Relaxed surfaces of ErLuCl6 (Amm2)

Miller indices refer to the conventional cell with roughly a = 8.4 Å, b = 3.8 Å, c = 11.6 Å. A slab's termination, or an adsorbate's site, needn't be the most stable one. Unless it was free, the lattice is the bulk crystal's, which may come from another functional.

A (010) slab with CO added as an adsorbate (CCl30Er5Lu5O), relaxed in r2SCAN+rVV10 with the first 24 atoms held:
42
Lattice="8.4187 0 0 0 11.8187 0 0 0 22.6679" pbc="T T F"
Cl 1.787 2.643 5.97
Cl 6.632 2.643 5.97
Cl 2.473 9.179 6.005
Cl 5.945 9.179 6.005
Cl 0 5.626 6.243
Cl 4.209 6.132 6.198
Lu 4.209 3.566 6.596
Er 0 8.235 6.57
Cl 4.209 1.344 8.01
Er 0 3.293 8.023
Lu 4.209 8.53 8.036
Cl 0 10.471 7.977
Cl 2.623 4.349 8.485
Cl 5.796 4.349 8.485
Cl 1.593 7.458 8.476
Cl 6.825 7.458 8.476
Cl 1.541 1.75 10.084
Cl 6.878 1.75 10.084
Lu 4.209 2.871 10.084
Cl 0 4.886 10.084
Cl 4.209 6.953 10.084
Er 0 8.943 10.084
Cl 2.68 10.06 10.084
Cl 5.739 10.06 10.084
Cl 2.619 4.403 11.626
Cl 5.803 4.402 11.627
Er 8.415 3.049 11.938
Cl 1.529 7.574 11.888
Cl 6.888 7.574 11.889
Cl -0.001 10.85 11.874
Lu 4.209 8.682 12.115
Cl 4.209 1.444 12.221
Lu 4.209 3.741 13.549
Er 0.001 8.869 13.664
Cl 4.209 6.383 13.828
Cl 2.548 9.774 13.915
Cl 5.872 9.774 13.917
Cl 1.683 2.822 14.108
Cl 6.725 2.828 14.117
Cl 0.005 7.253 15.489
C 4.164 4.118 16.068
O 4.132 4.375 17.156
